Relaxed crystal structures

Cs2Mg3S4 (Ibam), relaxed in r2SCAN+rVV10:
{"group": "Ibam", "cell": {"a": 6.059, "b": 11.522, "c": 14.203}, "sites": [["Cs", "8j", 0.2332, 0.1184, 0], ["Mg", "4b", 0.5, 0, 0.25], ["Mg", "8g", 0, 0.2252, 0.25], ["S", "16k", 0.2171, 0.3651, 0.1536]]}

Cu2Mg8S9 (P-31m), relaxed in r2SCAN+rVV10:
{"group": "P-31m", "cell": {"a": 6.41, "c": 9.165}, "sites": [["Cu", "2e", 0, 0, 0.1391], ["Mg", "2c", "1/3", "2/3", 0], ["Mg", "6k", 0.6605, 0, 0.3368], ["S", "6k", 0.3469, 0, 0.1692], ["S", "1b", 0, 0, 0.5], ["S", "2d", "1/3", "2/3", 0.5]]}

Mg2SeS3 (P21), relaxed in r2SCAN+rVV10:
{"group": "P2_1", "cell": {"a": 6.177, "b": 6.175, "c": 6.182, "beta": 90.29}, "sites": [["Mg", "2a", 0.0101, 0.0115, 0.7477], ["Mg", "2a", 0.4989, 0, 0.2638], ["Se", "2a", 0.3936, 0.403, 0.1444], ["S", "2a", 0.6034, 0.6102, 0.354], ["S", "2a", 0.0986, 0.6078, 0.6503], ["S", "2a", 0.9036, 0.4101, 0.8457]]}

Mg4Se3S (P-6m2), relaxed in r2SCAN+rVV10:
{"group": "P-6m2", "cell": {"a": 3.784, "c": 12.675}, "sites": [["Mg", "2g", 0, 0, 0.1199], ["Mg", "2g", 0, 0, 0.3732], ["S", "1c", "1/3", "2/3", 0], ["Se", "2i", "2/3", "1/3", 0.2464], ["Se", "1d", "1/3", "2/3", 0.5]]}

Mg4CdS5 (P63/mmc), relaxed in r2SCAN+rVV10:
{"group": "P6_3/mmc", "cell": {"a": 3.672, "c": 31.027}, "sites": [["Cd", "2a", 0, 0, 0], ["Mg", "4e", 0, 0, 0.1021], ["Mg", "4e", 0, 0, 0.2007], ["S", "4f", "1/3", "2/3", 0.0539], ["S", "4f", "1/3", "2/3", 0.6515], ["S", "2c", "1/3", "2/3", 0.25]]}

Mg5SeS4 (R-3m), relaxed in r2SCAN+rVV10:
{"group": "R-3m", "cell": {"a": 3.677, "c": 46.35}, "sites": [["Se", "3a", 0, 0, 0], ["Mg", "6c", 0, 0, 0.368], ["Mg", "6c", 0, 0, 0.4341], ["Mg", "3b", 0, 0, 0.5], ["S", "6c", 0, 0, 0.2656], ["S", "6c", 0, 0, 0.1337]]}
